Relaxed crystal structures

Y7ScO12 (C2/c), relaxed in HSE06:
{"group": "I2/a", "cell": {"a": 10.498, "b": 10.497, "c": 10.49, "beta": 89.71}, "sites": [["Sc", "4d", 0.25, 0.25, 0.25], ["Y", "4c", 0.75, 0.25, 0.25], ["Y", "8f", 0.9657, -0.0013, 0.2515], ["Y", "8f", 0.0038, 0.2482, 0.9657], ["Y", "4e", 0.25, 0.97, 0], ["Y", "4e", 0.25, 0.4615, 0], ["O", "8f", 0.3855, 0.1597, 0.3775], ["O", "8f", 0.3765, 0.3858, 0.1573], ["O", "8f", 0.1594, 0.3764, 0.3831], ["O", "8f", 0.1095, 0.8509, 0.8806], ["O", "8f", 0.1184, 0.6099, 0.6518], ["O", "8f", 0.3503, 0.6184, 0.893]]}

YSc7O12 (C2/c), relaxed in HSE06:
{"group": "I2/a", "cell": {"a": 9.907, "b": 9.937, "c": 9.927, "beta": 89.34}, "sites": [["Sc", "4d", 0.25, 0.25, 0.25], ["Sc", "4c", 0.75, 0.25, 0.25], ["Sc", "8f", 0.9648, -0.0021, 0.2537], ["Sc", "8f", -0.0003, 0.2544, 0.9623], ["Y", "4e", 0.25, 0.9673, 0], ["Sc", "4e", 0.25, 0.4636, 0], ["O", "8f", 0.3885, 0.1543, 0.3846], ["O", "8f", 0.381, 0.3943, 0.1553], ["O", "8f", 0.149, 0.3746, 0.3852], ["O", "8f", 0.1021, 0.8453, 0.8782], ["O", "8f", 0.1155, 0.6159, 0.6606], ["O", "8f", 0.345, 0.6178, 0.8912]]}

La7YO12 (C2/c), relaxed in HSE06:
{"group": "I2/a", "cell": {"a": 11.26, "b": 11.256, "c": 11.247, "beta": 89.67}, "sites": [["Y", "4d", 0.25, 0.25, 0.25], ["La", "4c", 0.75, 0.25, 0.25], ["La", "8f", 0.9695, -0.0013, 0.2514], ["La", "8f", 0.0037, 0.2481, 0.9694], ["La", "4e", 0.25, 0.9738, 0], ["La", "4e", 0.25, 0.4651, 0], ["O", "8f", 0.3842, 0.1568, 0.3764], ["O", "8f", 0.3751, 0.3847, 0.1542], ["O", "8f", 0.1558, 0.3753, 0.3824], ["O", "8f", 0.1108, 0.8546, 0.8787], ["O", "8f", 0.1199, 0.6114, 0.6481], ["O", "8f", 0.3539, 0.6198, 0.8916]]}

Ga7RhO12 (P-1), relaxed in HSE06:
{"group": "P-1", "cell": {"a": 7.576, "b": 7.678, "c": 8.436, "alpha": 72.25, "beta": 75.43, "gamma": 67.1}, "sites": [["Rh", "2i", 0.0365, 0.2854, 0.2946], ["Ga", "2i", 0.0893, 0.0901, 0.7068], ["Ga", "2i", 0.158, 0.6617, 0.0427], ["Ga", "2i", 0.2258, 0.4602, 0.4606], ["Ga", "2i", 0.2786, 0.0386, 0.038], ["Ga", "2i", 0.3421, 0.8384, 0.4554], ["Ga", "2i", 0.4086, 0.4109, 0.7953], ["Ga", "2i", 0.4768, 0.2093, 0.2105], ["O", "2i", 0.0358, 0.3125, 0.5298], ["O", "2i", 0.0564, 0.271, 0.055], ["O", "2i", 0.1258, 0.8657, 0.131], ["O", "2i", 0.1304, 0.8858, 0.6183], ["O", "2i", 0.2003, 0.474, 0.6901], ["O", "2i", 0.2159, 0.4419, 0.2217], ["O", "2i", 0.3019, 0.0242, 0.8078], ["O", "2i", 0.2926, 0.0574, 0.2744], ["O", "2i", 0.3741, 0.6167, 0.8814], ["O", "2i", 0.3763, 0.6336, 0.368], ["O", "2i", 0.447, 0.2261, 0.4419], ["O", "2i", 0.4635, 0.1906, 0.9725]]}

Al7RhO12 (P-1), relaxed in HSE06:
{"group": "P-1", "cell": {"a": 7.324, "b": 7.411, "c": 8.156, "alpha": 72.65, "beta": 75.27, "gamma": 67.19}, "sites": [["Rh", "2i", 0.0353, 0.284, 0.2952], ["Al", "2i", 0.0906, 0.0911, 0.7088], ["Al", "2i", 0.1607, 0.6646, 0.0427], ["Al", "2i", 0.2253, 0.4625, 0.4579], ["Al", "2i", 0.2807, 0.0362, 0.0392], ["Al", "2i", 0.3468, 0.8372, 0.4546], ["Al", "2i", 0.4119, 0.4105, 0.7952], ["Al", "2i", 0.4769, 0.2109, 0.2087], ["O", "2i", 0.0358, 0.3146, 0.5377], ["O", "2i", 0.0554, 0.2657, 0.0486], ["O", "2i", 0.126, 0.8657, 0.1329], ["O", "2i", 0.1362, 0.8935, 0.6132], ["O", "2i", 0.2119, 0.4714, 0.6853], ["O", "2i", 0.2211, 0.4462, 0.2183], ["O", "2i", 0.2989, 0.0185, 0.812], ["O", "2i", 0.3028, 0.0506, 0.272], ["O", "2i", 0.3727, 0.616, 0.8814], ["O", "2i", 0.3758, 0.6357, 0.3673], ["O", "2i", 0.4476, 0.2296, 0.4395], ["O", "2i", 0.4625, 0.1928, 0.9711]]}

Sc7CrO12 (C2/c), relaxed in HSE06:
{"group": "I2/a", "cell": {"a": 9.757, "b": 9.756, "c": 9.745, "beta": 89.82}, "sites": [["Cr", "4d", 0.25, 0.25, 0.25], ["Sc", "4c", 0.75, 0.25, 0.25], ["Sc", "8f", 0.9628, -0.0006, 0.2511], ["Sc", "8f", 0.0033, 0.2483, 0.9627], ["Sc", "4e", 0.25, 0.9664, 0], ["Sc", "4e", 0.25, 0.4591, 0], ["O", "8f", 0.3869, 0.1608, 0.3791], ["O", "8f", 0.3783, 0.3867, 0.1585], ["O", "8f", 0.1604, 0.3787, 0.385], ["O", "8f", 0.1089, 0.8476, 0.8819], ["O", "8f", 0.1173, 0.6089, 0.6548], ["O", "8f", 0.3477, 0.6173, 0.8934]]}

Sc7RhO12 (C2/c), relaxed in HSE06:
{"group": "I2/a", "cell": {"a": 9.785, "b": 9.785, "c": 9.773, "beta": 89.81}, "sites": [["Rh", "4d", 0.25, 0.25, 0.25], ["Sc", "4c", 0.75, 0.25, 0.25], ["Sc", "8f", 0.9634, 0.0002, 0.2501], ["Sc", "8f", 0.0018, 0.2484, 0.9633], ["Sc", "4e", 0.25, 0.9659, 0], ["Sc", "4e", 0.25, 0.4605, 0], ["O", "8f", 0.3895, 0.1567, 0.3796], ["O", "8f", 0.3798, 0.3889, 0.1553], ["O", "8f", 0.1564, 0.3801, 0.3882], ["O", "8f", 0.109, 0.847, 0.8818], ["O", "8f", 0.1182, 0.6085, 0.6545], ["O", "8f", 0.3471, 0.6181, 0.8926]]}

Sc7VO12 (C2/c), relaxed in HSE06:
{"group": "I2/a", "cell": {"a": 9.78, "b": 9.761, "c": 9.769, "beta": 90.15}, "sites": [["Sc", "4d", 0.25, 0.25, 0.25], ["Sc", "4c", 0.75, 0.25, 0.25], ["Sc", "8f", 0.964, 0.0018, 0.2477], ["Sc", "8f", -0.001, 0.2476, 0.9658], ["V", "4e", 0.25, 0.9651, 0], ["Sc", "4e", 0.25, 0.464, 0], ["O", "8f", 0.3929, 0.1544, 0.3792], ["O", "8f", 0.3814, 0.3895, 0.1537], ["O", "8f", 0.156, 0.3854, 0.3946], ["O", "8f", 0.1114, 0.845, 0.882], ["O", "8f", 0.1219, 0.6037, 0.6493], ["O", "8f", 0.346, 0.6191, 0.8912]]}

Y7ScO12 (R-3), relaxed in HSE06:
{"group": "R-3", "cell": {"a": 9.563, "c": 10.929}, "sites": [["Sc", "3a", 0, 0, 0], ["Y", "3b", 0, 0, 0.5], ["Y", "18f", 0.0389, 0.2648, 0.2038], ["O", "18f", 0.0291, 0.2204, 0.4026], ["O", "18f", 0.1844, 0.1562, 0.1208]]}

Sc7AlO12 (R-3), relaxed in HSE06:
{"group": "R-3", "cell": {"a": 8.829, "c": 10.126}, "sites": [["Al", "3a", 0, 0, 0], ["Sc", "3b", 0, 0, 0.5], ["Sc", "18f", 0.0396, 0.2647, 0.2019], ["O", "18f", 0.0263, 0.2179, 0.4001], ["O", "18f", 0.1831, 0.155, 0.1167]]}
